Relaxed structures: amorphous SiO2/HfO2 with an oxide layer of 75% Ga and 25% Ac

Each slab has the added oxide between SiO2 below and HfO2 above. Learned potentials melted, quenched and relaxed it. DFT then relaxed only its middle, for up to 12 steps.

A slab (Ac2Ga6Hf24O108Si24), relaxed in r2SCAN:
164
Lattice="10.5 0 0 0 10.5 0 0 0 29" pbc="T T F"
O 0.8 4.905 5.297
O 2.121 7.28 5.28
O 0.813 2.128 5.642
O 3.674 9.359 5.586
O 4.831 1.484 5.69
O 10.127 7.461 5.652
O 3.021 3.514 5.757
Si 0.868 6.426 5.864
O 6.137 9.443 5.921
Si 1.425 3.586 6.045
O 0.05 10.174 6.055
Si 4.831 10.38 6.164
Si 3.241 7.932 6.252
Si 4.372 2.923 6.446
O 5.405 4.219 6.43
O 4.287 6.705 6.437
Si 9.913 8.779 6.605
O 6.742 6.724 6.673
Si 0.687 0.964 6.792
O 8.355 8.876 6.835
Si 6.857 8.357 6.917
Si 5.452 5.758 7.044
O 2.126 0.716 7.534
O 1.055 6.288 7.483
O 1.073 3.748 7.62
O 2.691 8.242 7.77
O 4.603 10.493 7.757
O 10.264 1.556 8.015
O 4.023 2.496 7.989
O 0.096 8.623 8.067
Si 3.498 0.993 8.387
Si 1.317 7.613 8.373
O 6.269 8.581 8.403
O 5.309 5.519 8.65
Si 0.381 2.865 8.775
O 9.685 3.574 9.602
O 7.189 4.154 9.67
O 1.533 2.576 9.853
O 1.428 7.309 9.933
O 3.365 0.756 9.952
Si 6.193 5.383 9.977
Si 6.578 8.31 9.984
O 7.015 6.758 10.185
Si 8.382 3.555 10.534
O 7.853 9.195 10.529
Si 2.612 1.894 10.85
O 5.237 8.563 10.867
O 8.009 2.075 11.117
O 3.783 2.936 11.257
O 5.345 5.054 11.297
Si 1.293 8.071 11.345
O 0.035 9.106 11.292
O 2.686 8.809 11.697
Si 8.949 9.138 11.728
O 8.522 4.484 11.891
O 2.817 5.28 11.874
Si 4.117 4.309 12.014
O 1.888 1.247 12.084
Si 4.262 8.76 12.151
O 0.5 4.28 12.511
O 0.896 6.948 12.46
O 8.908 0.079 12.594
Si 8.111 1.508 12.629
Si 1.536 5.502 12.815
O 8.677 8.015 12.813
O 4.67 10.075 12.981
Si 9.515 4.109 13.103
O 4.341 7.431 13.164
O 9.262 2.479 13.388
O 6.81 1.506 13.537
O 4.4 4.052 13.594
Ac 0.873 1.001 14.035
Ga 5.778 0.157 14.293
O 1.868 5.422 14.383
O 9.398 4.78 14.569
Si 3.791 7.526 14.684
O 2.253 8.115 14.678
O 2.188 2.563 14.931
Ac 9.225 8.243 15.005
Hf 3.201 4.131 15.138
O 7.153 9.649 15.113
O 4.574 8.753 15.421
O 3.999 6.226 15.699
O 5.043 1.139 15.804
Ga 9.139 3.554 15.932
O 7.425 7.018 15.932
O 10.109 2.05 16.227
Ga 5.919 2.714 16.237
O 7.354 3.77 16.18
Ga 6.184 8.507 16.201
O 0.666 9.95 16.166
Ga 2.068 8.8 16.311
O 4.417 3.685 16.794
O 9.578 7.16 17.534
O 2.061 7.302 17.511
O 9.441 4.614 17.597
O 2.208 4.685 17.633
Hf 7.625 6.016 17.593
O 5.626 7.322 17.58
O 3.046 9.576 17.625
Hf 0.179 0.816 17.748
O 2.306 1.562 17.68
O 6.001 9.807 17.728
O 9.016 9.833 17.654
Hf 4.184 0.734 17.836
Hf 4.123 5.859 17.778
O 6.213 1.87 18.054
Hf 0.622 5.96 18.144
Ga 7.51 0.398 18.233
O 5.954 5.044 18.15
O 8.81 1.688 18.526
Hf 2.358 3.133 19.072
O 7.612 7.303 19.204
Hf 9.359 8.502 19.183
O 0.585 2.175 19.315
Hf 5.695 3.434 19.306
Hf 9.417 3.371 19.318
Hf 5.759 8.446 19.293
Hf 2.384 8.527 19.285
O 4.093 2.074 19.384
O 3.972 7.244 19.397
O 0.593 9.863 19.447
O 3.981 4.572 19.647
O 0.609 7.327 19.612
O 0.578 4.648 19.721
O 4.162 9.855 19.742
O 7.62 4.235 19.758
O 7.54 9.823 19.801
O 2.336 3.406 21.373
O 5.833 3.408 21.375
O 9.335 3.403 21.377
O 2.335 8.655 21.389
O 5.834 8.656 21.39
O 9.334 8.652 21.388
O 2.336 0.681 21.577
O 5.838 0.681 21.579
O 9.336 0.675 21.582
O 2.335 5.933 21.574
O 5.84 5.933 21.579
O 9.337 5.931 21.575
Hf 0.586 4.818 21.859
Hf 4.086 4.821 21.859
Hf 7.588 4.818 21.863
Hf 0.587 10.066 21.873
Hf 4.086 10.068 21.873
Hf 7.585 10.066 21.875
Hf 2.337 2.157 22.959
Hf 5.837 2.156 22.96
Hf 9.337 2.152 22.961
Hf 2.337 7.399 22.968
Hf 5.838 7.402 22.97
Hf 9.338 7.399 22.968
O 0.589 3.447 23.33
O 4.083 3.449 23.33
O 7.582 3.445 23.332
O 0.587 8.694 23.345
O 4.085 8.694 23.345
O 7.582 8.693 23.346
O 0.587 1.008 23.391
O 4.087 1.01 23.39
O 7.587 1.007 23.395
O 0.586 6.253 23.39
O 4.086 6.254 23.389
O 7.592 6.252 23.393

A slab (Ac2Ga6Hf24O108Si24), relaxed in r2SCAN:
164
Lattice="10.5 0 0 0 10.5 0 0 0 29" pbc="T T F"
O 8.537 1.519 5.372
O 7.627 9.33 5.408
O 7.318 6.586 5.474
O 8.149 4.062 5.647
O 9.685 7.836 5.604
O 0.241 3.421 5.714
O 1.026 5.926 5.878
Si 9.214 2.897 6.031
O 5.529 4.662 6.019
Si 8.112 7.9 6.038
Si 7.677 0.293 6.102
Si 7.079 5.138 6.208
O 2.837 4.144 6.266
O 6.146 0.677 6.536
Si 1.261 4.443 6.516
Si 0.442 7.311 6.457
O 1.574 8.473 6.722
Si 4.309 4.074 6.944
O 4.557 2.524 7.257
O 8.451 0.153 7.52
O 9.367 2.627 7.629
O 7.882 7.853 7.659
O 7.405 5.312 7.8
Si 5.653 1.527 7.855
O 10.353 6.924 7.907
O 3.285 7.091 8.02
O 0.984 4.418 8.135
Si 2.449 8.462 8.106
Si 8.473 1.536 8.389
O 4.376 4.827 8.379
O 7.002 2.208 8.458
O 3.362 9.729 8.454
Si 7.291 6.694 8.648
O 5.745 7.101 8.796
Si 4.351 6.326 8.955
O 5.223 0.679 9.129
Si 10.486 7.66 9.449
O 1.479 8.299 9.388
O 1.901 2.495 9.614
Si 1.096 3.908 9.649
O 9.55 8.989 9.636
O 9.139 1.18 9.791
Si 4.059 10.293 9.782
O 7.962 6.325 10.014
O 10.221 3.735 10.5
O 4.191 6.101 10.55
Ac 7.684 3.951 10.584
O 1.976 4.906 10.612
O 4.566 9.007 10.602
Si 9.102 10.212 10.552
O 3.27 0.7 10.845
O 10.389 6.81 10.826
O 7.536 10.06 10.943
Si 2.776 2.23 10.978
O 3.995 3.343 10.962
Si 3.465 4.862 11.312
O 6.604 2.031 11.489
O 9.988 10.471 11.889
Si 6.857 0.593 12.019
O 6.337 7.739 12.043
Si 5.132 8.773 12.081
O 1.867 2.501 12.274
Ga 0.355 3.515 12.333
O 6.634 5.042 12.34
Si 10.154 6.653 12.457
O 5.617 10.225 12.687
Si 6.997 6.495 12.83
O 3.557 5.093 12.887
O 8.573 6.816 12.945
O 0.102 5.184 12.957
O 9.665 2.387 13.118
O 4.045 8.249 13.138
Si 9.516 0.804 13.227
O 0.451 7.815 13.215
O 7.886 0.546 13.308
Ga 4.427 5.641 14.319
O 6.165 6.572 14.336
Ga 0.528 9.04 14.523
O 10.033 0.056 14.562
Si 3.427 8.407 14.616
O 2.278 9.478 14.721
O 2.905 6.822 14.861
Ac 6.649 10.204 15.348
O 6.22 1.938 15.4
O 4.806 4.709 15.838
O 4.551 8.638 15.77
Ga 6.414 3.564 16.014
Ga 7.048 6.602 16.034
O 7.963 8.176 16.041
O 0.349 8.032 16.135
O 7.725 4.895 16.206
Ga 1.614 6.695 16.172
O 0.715 5.692 17.378
O 3.079 6.677 17.508
O 8.176 10.369 17.476
O 5.842 6.713 17.555
Hf 9.327 8.572 17.573
O 8.216 2.925 17.652
O 0.217 3 17.716
O 3.073 3.132 17.68
O 5.565 3.16 17.739
O 0.188 10.225 17.745
O 3.041 10.168 17.697
O 5.519 10.236 17.679
Hf 9.364 4.687 17.854
Hf 4.229 4.852 17.935
O 8.723 6.616 17.945
Hf 4.241 8.477 17.911
Hf 4.119 1.395 18.082
Hf 9.483 1.369 18.141
Hf 1.592 3.162 19.183
Hf 1.545 6.555 19.195
Hf 7.044 6.664 19.236
Hf 1.583 10.043 19.177
Hf 6.862 10.167 19.197
Hf 6.896 3.084 19.255
O 7.993 8.514 19.271
O 7.982 4.791 19.401
O 2.755 4.91 19.409
O 0.214 8.231 19.439
O 2.741 8.306 19.35
O 2.694 1.379 19.476
O 8.008 1.338 19.595
O 5.452 4.947 19.591
O 5.465 8.38 19.59
O 0.22 1.372 19.726
O 5.417 1.404 19.651
O 0.158 4.856 19.656
O 1.332 3.108 21.321
O 6.58 3.113 21.3
O 1.331 6.613 21.324
O 6.578 6.617 21.303
O 1.332 10.115 21.322
O 6.577 10.124 21.299
O 4.051 3.115 21.504
O 9.305 3.11 21.508
O 4.048 6.617 21.501
O 9.305 6.613 21.511
O 4.048 10.116 21.502
O 9.305 10.113 21.506
Hf 5.168 1.366 21.783
Hf 10.423 1.361 21.803
Hf 5.166 4.866 21.784
Hf 10.42 4.861 21.806
Hf 5.165 8.368 21.782
Hf 10.421 8.364 21.805
Hf 2.587 3.112 22.903
Hf 7.828 3.111 22.889
Hf 2.587 6.614 22.903
Hf 7.828 6.614 22.89
Hf 2.587 10.114 22.904
Hf 7.828 10.115 22.888
O 1.292 1.366 23.28
O 3.736 1.363 23.32
O 6.536 1.37 23.26
O 8.978 1.36 23.322
O 1.29 4.863 23.28
O 3.734 4.865 23.318
O 6.535 4.868 23.257
O 8.974 4.861 23.321
O 1.291 8.365 23.28
O 3.735 8.364 23.32
O 6.535 8.373 23.253
O 8.975 8.364 23.323

A slab (Ac2Ga6Hf24O108Si24), relaxed in r2SCAN:
164
Lattice="10.5 0 0 0 10.5 0 0 0 29" pbc="T T F"
O 0.289 7.352 5.334
O 8.168 8.371 5.333
O 7.539 0.433 5.493
O 8.546 5.795 5.542
O 2.95 8.216 5.539
O 5.524 9.154 5.464
O 7.878 3.098 5.868
Si 9.219 7.242 5.867
Si 7.068 9.426 5.934
O 3.415 0.221 6.195
O 10.325 4.081 6.239
Si 4.06 9.236 6.194
O 9.895 1.526 6.261
Si 1.636 7.568 6.261
Si 8.265 1.59 6.37
O 1.94 2.366 6.388
Si 8.732 4.411 6.361
Si 0.412 2.685 6.804
O 2.099 6.208 7.033
Si 2.875 1.327 7.239
O 9.375 7.399 7.485
O 1.203 8.597 7.45
O 7.112 9.356 7.566
O 4.313 8.902 7.745
O 7.849 1.303 7.948
O 4.19 2.051 7.884
O 8.316 4.594 7.905
Si 10.303 8.498 8.248
O 9.588 9.929 8.198
O 1.874 0.763 8.429
O 0.317 2.795 8.433
O 5.764 4.244 8.434
O 3.12 4.274 8.459
Si 2.657 5.803 8.508
Si 8.041 10.284 8.534
Si 4.426 3.384 8.787
O 3.954 6.67 8.964
Si 7.306 4.197 9.106
Si 4.128 8.265 9.202
Si 0.909 1.668 9.395
O 1.454 6.045 9.592
O 7.814 2.853 9.917
O 10.284 8.405 9.895
O 2.792 8.861 9.933
O 7.975 10.082 10.12
O 10.078 1.197 10.229
O 7.466 5.316 10.241
O 5.353 8.54 10.204
O 4.601 2.813 10.304
O 1.83 2.516 10.438
O 8.005 7.708 10.79
Si 8.997 8.972 10.832
Si 8.987 2.275 10.886
Si 1.003 6.193 11.147
O 5.378 0.363 11.347
O 9.998 3.54 11.254
Si 8.274 6.225 11.284
O 9.912 6.091 11.39
Si 2.435 8.89 11.515
Si 4.828 1.883 11.624
Si 1.08 3.333 11.608
Si 5.325 9.26 11.678
O 1.602 4.838 11.912
O 1.642 7.501 11.883
O 1.697 10.283 11.91
O 8.489 1.845 12.34
O 3.848 8.867 12.339
O 9.484 9.423 12.266
O 3.455 1.681 12.433
O 5.821 2.638 12.617
O 6.452 8.752 12.668
O 7.724 5.957 12.78
Si 2.095 1.015 12.931
O 1.063 2.333 12.899
Ga 7.038 1.693 13.507
Ga 7.007 7.404 13.783
Ga 8.864 9.697 13.943
Ac 9.305 4.09 14.062
O 2.124 0.488 14.422
O 7.367 0.187 14.455
O 8.605 7.977 14.621
O 7.591 2.724 14.98
O 5.676 7.096 14.97
O 9.808 0.296 15.066
O 7.928 5.474 15.513
O 0.136 5.523 15.594
Ac 3.243 7.524 15.7
O 4.524 4.849 15.848
Ga 6.158 5.593 15.932
Hf 1.054 0.872 16.017
Ga 9.248 6.739 15.96
O 10.093 2.575 16.098
Hf 8.323 1.27 16.206
O 2.06 2.833 16.199
O 4.213 9.461 16.233
O 1.219 9.162 16.416
O 4.912 1.785 16.911
Hf 3.806 3.38 16.971
O 7.002 0.019 17.158
Hf 0.634 4.058 17.217
O 2.276 5.23 17.55
O 9.123 7.664 17.528
O 9.635 0.187 17.704
O 2.246 0.646 17.682
Hf 4.986 10.424 17.653
O 6.435 5.385 17.792
O 9.468 5.028 17.935
O 8.191 2.465 18.162
O 3.037 7.891 18.19
Ga 7.829 4.231 18.304
Hf 1.581 9.263 18.309
O 5.994 8.478 18.419
Hf 7.974 9.2 18.367
O 0.636 2.636 18.798
O 3.506 3.189 18.924
Hf 2.453 6.287 19.299
O 0.729 7.74 19.32
Hf 9.589 1.363 19.35
Hf 9.613 6.537 19.383
Hf 6.176 6.71 19.414
O 3.98 0.159 19.52
Hf 2.503 1.634 19.462
O 8.081 0.024 19.846
O 0.822 0.152 19.85
O 4.359 5.826 19.801
O 7.979 7.736 19.794
O 7.778 5.223 19.888
O 0.767 5.28 19.892
O 2.567 1.307 21.51
O 6.064 1.304 21.508
O 9.567 1.302 21.508
O 2.56 6.556 21.504
O 6.067 6.553 21.506
O 9.569 6.553 21.506
O 2.565 4.029 21.699
O 6.067 4.028 21.7
O 9.566 4.024 21.695
O 2.567 9.281 21.701
O 6.066 9.277 21.698
O 9.567 9.277 21.697
Hf 0.815 5.147 21.988
Hf 4.316 5.145 21.987
Hf 7.818 5.144 21.988
Hf 0.817 10.397 21.991
Hf 4.317 10.398 21.992
Hf 7.817 10.395 21.99
Hf 2.566 2.562 23.092
Hf 6.066 2.56 23.091
Hf 9.566 2.56 23.09
Hf 2.565 7.81 23.088
Hf 6.066 7.81 23.088
Hf 9.566 7.809 23.089
O 0.816 1.27 23.463
O 4.317 1.27 23.465
O 7.816 1.268 23.46
O 0.814 3.711 23.517
O 4.316 3.712 23.517
O 7.818 3.711 23.518
O 0.816 6.518 23.462
O 4.312 6.52 23.455
O 7.818 6.519 23.458
O 0.815 8.961 23.518
O 4.317 8.96 23.517
O 7.815 8.96 23.517

A slab (Ac2Ga6Hf24O108Si24), relaxed in r2SCAN:
164
Lattice="10.5 0 0 0 10.5 0 0 0 29" pbc="T T F"
O 8.62 4.161 5.204
O 5.714 4.137 5.396
O 0.747 5.16 5.362
O 2.702 7.331 5.489
O 5.277 7.773 5.676
O 3.892 2.138 5.824
O 7.341 6.293 5.813
Si 7.195 4.681 5.874
Si 10.064 4.243 6.024
O 3.81 9.864 6.001
O 3.202 4.806 6.112
Si 2.022 5.938 6.079
Si 4.367 3.67 6.247
Si 3.845 8.242 6.244
O 0.061 2.708 6.373
Si 6.628 7.547 6.53
O 7.486 8.92 6.462
O 9.301 0.423 6.642
Si 3.911 0.792 6.782
Si 8.727 9.537 7.293
O 7.202 4.192 7.412
O 9.757 8.275 7.375
Si 9.943 1.676 7.497
O 9.688 4.899 7.475
O 1.394 6.51 7.461
O 2.667 0.768 7.793
O 5.21 1.019 7.778
O 4.679 3.568 7.836
O 3.847 7.892 7.848
O 6.277 7.185 8.097
Si 0.535 7.675 8.182
Si 8.517 4.153 8.332
O 8.979 2.593 8.449
O 1.433 8.998 8.426
O 0.371 0.977 8.628
O 8.257 10.079 8.744
Si 1.675 0.043 8.83
Si 5.148 2.332 8.765
Si 4.896 7.31 8.954
O 0.056 6.876 9.52
O 6.473 2.627 9.632
O 4.832 5.826 9.69
O 3.862 2.252 9.781
O 8.221 4.638 9.845
O 1.27 4.496 10.14
O 4.753 8.381 10.147
Ga 2.817 3.582 10.279
Si 8.555 9.623 10.308
O 1.981 0.258 10.405
Si 1.128 6.093 10.477
O 2.502 6.854 10.521
O 8.145 8.074 10.612
Si 7.266 3.583 10.691
O 10.136 9.689 10.692
Si 4.89 5.323 11.245
O 7.756 0.117 11.286
O 6.259 4.511 11.516
O 8.205 2.687 11.642
O 3.649 4.376 11.641
Si 0.922 10.208 11.556
Ga 8.843 6.89 11.71
Hf 3.533 8.189 11.716
O 0.29 6.412 11.929
O 1.755 9.027 12.208
O 4.823 6.537 12.337
Si 7.696 1.305 12.369
O 0.386 0.805 12.617
O 4.637 9.418 12.817
O 6.237 1.574 12.953
O 8.28 6.042 13.091
O 2.539 6.857 13.396
Si 0.946 6.582 13.507
O 8.589 0.994 13.723
Ga 4.106 6.033 14.034
Si 10.212 1.113 14.094
O 2.216 1.851 14.184
O 0.649 5.133 14.181
Ga 1.558 3.548 14.346
O 0.139 7.736 14.272
Si 4.762 9.405 14.395
O 10.359 2.677 14.59
O 3.333 4.326 14.573
Ga 6.321 1.394 14.756
O 4.669 7.834 14.873
O 5.737 5.501 15.03
O 3.389 10.055 15.046
Ac 8.437 5.062 15.146
O 6.061 10.098 15.075
O 0.038 10.467 15.221
Si 3.099 1.129 15.286
O 4.536 1.914 15.296
O 6.785 3.031 15.553
Hf 4.905 3.834 15.851
Hf 0.155 8.62 16.102
Hf 5.421 7.103 16.588
O 3.857 5.775 16.675
O 10.308 6.634 16.669
O 7.333 6.876 16.732
O 2.6 1.216 16.821
O 9.146 9.152 17.326
O 4.555 8.725 17.699
O 1.438 9.046 17.74
O 4.707 3.579 17.886
O 8.915 4.507 17.994
Ga 0.086 5.377 17.962
O 1.651 4.401 18.146
Hf 3.406 10.49 18.155
O 5.168 0.807 18.519
O 0.434 1.556 18.54
Hf 3.582 5.249 18.533
Hf 9.67 0.102 18.57
O 5.458 6.392 18.731
O 8.191 1.3 18.935
Ac 8.205 7.277 18.935
O 0.082 6.613 19.367
Hf 4.879 2.424 19.549
Hf 1.494 2.845 19.549
Hf 8.444 3.15 19.453
O 3.001 1.472 19.556
O 2.973 6.827 19.553
Hf 1.378 8.072 19.572
Hf 4.83 8.072 19.615
O 6.612 3.664 20.012
O 6.602 8.85 20.013
O 3.149 9.326 19.995
O 10.214 9.353 20.028
O 10.24 3.771 20.143
O 3.317 3.908 20.093
O 1.417 2.683 21.708
O 4.915 2.688 21.706
O 8.424 2.683 21.708
O 1.42 7.932 21.716
O 4.919 7.937 21.713
O 8.428 7.932 21.717
O 1.418 5.211 21.909
O 4.92 5.215 21.901
O 8.421 5.212 21.905
O 1.416 10.46 21.911
O 4.917 10.462 21.905
O 8.42 10.459 21.91
Hf 3.169 4.1 22.189
Hf 6.669 4.101 22.189
Hf 10.17 4.098 22.194
Hf 3.166 9.349 22.198
Hf 6.668 9.35 22.198
Hf 10.169 9.347 22.202
Hf 1.417 1.438 23.296
Hf 4.917 1.438 23.29
Hf 8.418 1.435 23.294
Hf 1.42 6.683 23.3
Hf 4.921 6.685 23.296
Hf 8.422 6.682 23.299
O 3.168 0.292 23.72
O 6.666 0.292 23.718
O 10.166 0.29 23.724
O 3.166 2.733 23.664
O 6.666 2.732 23.66
O 10.167 2.731 23.669
O 3.173 5.538 23.718
O 6.67 5.538 23.717
O 10.169 5.537 23.722
O 3.168 7.981 23.672
O 6.671 7.98 23.669
O 10.173 7.979 23.679

A slab (Ac2Ga6Hf24O108Si24), relaxed in r2SCAN:
164
Lattice="10.5 0 0 0 10.5 0 0 0 29" pbc="T T F"
O 6.755 5.609 5.365
O 3.919 6.022 5.355
O 9.316 6.219 5.372
O 10.026 8.776 5.371
O 8.464 3.611 5.539
O 1.366 6.71 5.538
O 8.96 0.891 5.754
Si 8.218 5.173 5.938
Si 10.4 7.28 5.939
Si 5.292 5.45 6.038
O 2.693 2.35 6.052
O 5.055 3.831 6.106
O 0.951 0.298 6.219
Si 9.948 10.167 6.222
Si 2.692 6.386 6.389
Si 8.991 2.382 6.458
O 4.995 1.237 6.746
Si 4.161 2.634 6.724
O 0.071 2.704 6.731
Si 1.38 1.749 6.817
O 3.12 7.67 7.283
O 5.401 6.365 7.405
O 5.299 9.043 7.358
O 2.547 5.173 7.482
O 8.339 5.241 7.557
O 10.437 7.407 7.57
O 9.418 9.768 7.72
O 8.08 2.36 7.812
Si 5.199 0.071 7.872
Si 4.609 7.704 7.941
O 3.86 3.095 8.246
O 1.715 1.569 8.381
O 6.625 0.3 8.58
Si 9.597 8.398 8.57
Si 3.162 4.442 8.81
O 8.208 7.57 8.839
O 3.906 0.121 8.851
Si 7.404 1.597 9.049
Si 8.342 5.941 8.998
Si 2.703 0.93 9.528
O 4.811 7.881 9.516
O 4.028 5.496 9.695
O 6.239 2.391 9.842
O 7.136 5.173 9.785
O 1.985 4.042 9.902
O 9.694 5.776 9.865
O 10.4 8.67 9.948
O 8.579 1.151 10.025
O 1.844 10.381 10.389
O 3.561 1.943 10.501
Si 4.456 6.779 10.627
O 0.424 2.139 10.701
Si 5.066 2.344 10.977
Si 0.652 9.558 11.093
Si 9.59 1.435 11.224
Si 1.243 3.442 11.235
Si 6.452 4.974 11.237
Si 10.217 5.834 11.405
O 5.237 3.903 11.481
O 1.225 6.385 11.506
O 5.743 6.393 11.548
O 3.455 7.5 11.615
O 10.453 4.287 11.778
O 10.008 10.486 11.793
O 5.399 1.483 12.293
O 7.636 4.65 12.292
O 1.272 8.775 12.346
O 8.733 2.165 12.382
O 9.259 6.651 12.393
O 2.13 3.084 12.521
Si 2.083 7.375 12.452
Si 8.239 3.474 13.243
Ga 5.255 2.51 13.863
Ga 8.35 6.633 13.92
Ac 7.387 0.129 14.012
O 2.391 6.951 13.953
O 7.002 2.89 14.061
Ga 2.268 2.471 14.206
O 9.332 3.937 14.313
O 8.515 8.377 14.343
O 2.521 0.658 14.565
O 3.868 3.461 14.611
O 4.892 8.964 14.837
O 9.83 0.87 14.923
O 5.368 1.112 14.984
Ga 3.602 7.683 15.136
O 7.392 5.931 15.239
O 1.229 2.613 15.691
O 4.559 6.23 15.803
Hf 4.038 10.456 15.849
Hf 0.961 0.121 15.943
Hf 9.601 2.683 15.91
Ga 3.976 4.557 16.104
Ga 8.75 8.669 16.139
O 2.568 8.928 16.154
O 7.47 10.009 16.251
O 10.464 8.975 16.541
O 7.806 2.309 16.626
Hf 6.582 6.189 17.019
O 2.557 0.852 17.328
O 10.348 3.884 17.443
O 2.805 4.182 17.435
O 5.372 4.352 17.43
O 10.477 1.206 17.454
O 7.95 7.662 17.461
O 5.134 0.347 17.611
O 5.44 7.792 17.69
Hf 1.575 2.634 17.894
Hf 6.666 9.455 17.998
Hf 6.897 3.041 18.189
O 7.789 4.89 18.21
Ac 0.97 7.86 18.565
O 8.072 10.234 19.024
O 2.991 6.24 19.081
Hf 3.894 0.558 19.232
O 3.002 9.251 19.167
Hf 9.608 0.83 19.323
O 3.018 2.483 19.346
Hf 9.544 4.335 19.251
Hf 4.054 4.387 19.253
O 8.35 2.585 19.423
Hf 4.327 7.672 19.366
O 5.5 2.683 19.623
O 0.384 2.663 19.679
O 0.142 5.912 19.696
O 5.462 5.931 19.731
O 0.318 9.801 19.74
O 5.476 9.556 19.763
O 4.303 0.814 21.387
O 9.554 0.819 21.385
O 4.307 4.315 21.388
O 9.557 4.321 21.386
O 4.309 7.82 21.39
O 9.561 7.813 21.388
O 1.578 0.814 21.581
O 6.828 0.815 21.584
O 1.582 4.315 21.583
O 6.832 4.316 21.582
O 1.587 7.814 21.581
O 6.834 7.813 21.583
Hf 0.464 2.565 21.868
Hf 5.714 2.566 21.871
Hf 0.467 6.066 21.872
Hf 5.718 6.064 21.872
Hf 0.467 9.563 21.868
Hf 5.715 9.563 21.872
Hf 3.05 0.813 22.97
Hf 8.299 0.815 22.969
Hf 3.05 4.312 22.971
Hf 8.302 4.315 22.971
Hf 3.053 7.813 22.973
Hf 8.303 7.814 22.972
O 4.341 2.564 23.34
O 9.591 2.567 23.337
O 4.344 6.062 23.341
O 9.595 6.065 23.343
O 4.344 9.566 23.345
O 9.593 9.567 23.336
O 1.901 2.562 23.397
O 7.151 2.567 23.398
O 1.903 6.065 23.401
O 7.154 6.064 23.4
O 1.902 9.563 23.397
O 7.153 9.563 23.398

A slab (Ac2Ga6Hf24O108Si24), relaxed in r2SCAN:
164
Lattice="10.5 0 0 0 10.5 0 0 0 29" pbc="T T F"
O 10.09 9.16 5.243
O 9.346 1.275 5.327
O 10.116 6.56 5.312
O 9.196 4.045 5.459
O 2.081 8.043 5.552
Si 0.441 7.893 5.824
O 7.469 5.895 5.993
Si 9.2 10.285 6.019
Si 9.087 5.543 6.104
O 4.703 9.292 6.143
O 7.614 9.796 6.115
Si 9.341 2.633 6.248
O 5.853 1.203 6.309
O 4.55 5.86 6.3
Si 3.198 8.731 6.625
Si 6.062 10.117 6.654
O 5.995 3.833 6.77
Si 6.083 5.442 6.766
O 8.076 2.392 7.228
O 0.166 2.857 7.15
O 2.293 9.936 7.219
Si 6.465 2.39 7.252
O 10.027 10.475 7.424
Si 3.392 6.002 7.501
O 0.282 7.858 7.466
O 1.754 5.787 7.567
O 9.614 5.577 7.681
O 3.493 7.612 7.777
Si 1.002 10.329 8.118
O 6.267 6.156 8.209
Si 0.398 6.431 8.276
O 6.15 9.936 8.271
O 3.85 4.76 8.47
O 1.461 1.271 8.7
Si 0.568 2.601 8.692
O 6.029 2.026 8.77
O 1.491 3.751 9.345
Si 6.345 0.575 9.478
O 9.732 2.387 9.546
O 0.874 9.47 9.493
Si 6.868 5.933 9.677
Si 2.997 4.219 9.753
O 7.892 0.457 9.947
O 0.242 6.424 9.877
O 7.207 4.369 9.976
O 8.184 6.848 9.994
O 3.857 3.125 10.496
Si 9.048 1.384 10.61
O 2.809 5.53 10.704
O 5.764 6.421 10.746
O 5.415 0.565 10.888
Si 9.453 6.393 10.896
O 2.364 0.562 11.037
Si 1.074 10.159 10.966
O 10.171 0.459 11.314
Ga 3.814 1.536 11.266
Si 7.79 3.931 11.452
O 8.306 2.408 11.616
O 9.061 4.974 11.601
O 6.375 8.79 11.835
Si 5.658 7.388 12.021
O 1.326 8.944 11.988
O 9.772 7.384 12.14
Si 3.089 6.035 12.182
O 4.044 7.345 12.304
O 6.607 4.069 12.529
Ga 5.825 10.261 12.748
O 1.66 6.472 12.881
Si 0.66 7.824 12.891
O 3.988 1.611 13.103
O 3.665 4.889 13.184
O 6.301 6.654 13.373
O 1.41 1.022 13.805
O 6.689 0.768 13.969
O 9.966 3.75 13.97
Hf 5.5 4.535 14.091
O 4.866 9.336 14.097
Si 2.865 1.564 14.267
O 0.595 8.227 14.424
Ga 0.349 2.276 14.582
Ga 7.614 6.658 14.634
O 9.403 6.371 14.793
Si 9.237 4.735 15.041
O 7.567 4.767 15.014
O 2.343 2.967 15.077
Ga 5.598 1.182 15.288
O 5.094 3.038 15.319
Ac 2.04 5.57 15.313
O 4.696 5.963 15.369
Hf 4.836 7.996 15.448
O 3.655 0.923 15.584
O 6.899 7.757 15.909
O 10.14 1.714 16.121
O 2.954 7.798 16.079
O 10.219 4.561 16.343
Ac 10.235 8.492 16.58
Hf 3.672 2.627 16.958
O 5.767 1.21 17.172
O 2.325 4.162 17.426
O 4.959 8.812 17.525
Hf 9.983 2.942 17.63
O 8.263 9.603 17.59
O 8.06 4.04 17.698
O 1.56 9.62 17.712
O 5.128 3.679 17.892
O 1.263 6.826 17.911
Hf 7.001 8.065 17.95
Hf 2.903 8.129 18.041
O 8.736 7 18.099
Ga 6.773 2.679 18.275
O 8.555 1.796 18.394
O 3.413 1.283 18.515
O 0.798 2.021 18.784
Hf 5.022 0.124 18.99
O 6.419 6.439 18.973
Hf 1.716 5.199 19.067
Hf 8.305 5.357 19.144
O 3.486 6.485 19.074
Hf 8.354 0.114 19.307
Hf 1.556 0.331 19.279
Hf 4.947 5.084 19.327
O 10.246 4.525 19.41
O 6.472 1.316 19.59
O 6.71 9.266 19.661
O 3.291 9.445 19.7
O 10.221 9.822 19.713
O 3.226 4.06 19.848
O 6.746 4.063 19.835
O 1.475 0.091 21.393
O 4.986 0.086 21.398
O 8.486 0.091 21.395
O 1.47 5.339 21.39
O 4.986 5.336 21.392
O 8.474 5.341 21.393
O 1.475 2.815 21.584
O 4.978 2.81 21.582
O 8.476 2.814 21.586
O 1.48 8.066 21.58
O 4.983 8.063 21.585
O 8.482 8.064 21.59
Hf 3.227 3.929 21.871
Hf 6.727 3.933 21.876
Hf 10.224 3.934 21.874
Hf 3.231 9.182 21.877
Hf 6.734 9.181 21.879
Hf 10.231 9.186 21.877
Hf 1.476 1.349 22.975
Hf 4.979 1.348 22.977
Hf 8.478 1.348 22.977
Hf 1.477 6.599 22.97
Hf 4.98 6.595 22.974
Hf 8.48 6.596 22.978
O 3.228 0.057 23.344
O 6.735 0.058 23.348
O 3.228 5.306 23.336
O 6.729 5.306 23.35
O 10.225 5.307 23.346
O 10.231 0.058 23.351
O 3.227 2.498 23.402
O 6.724 2.499 23.405
O 10.226 2.5 23.404
O 3.228 7.746 23.402
O 6.728 7.748 23.407
O 10.234 7.749 23.404
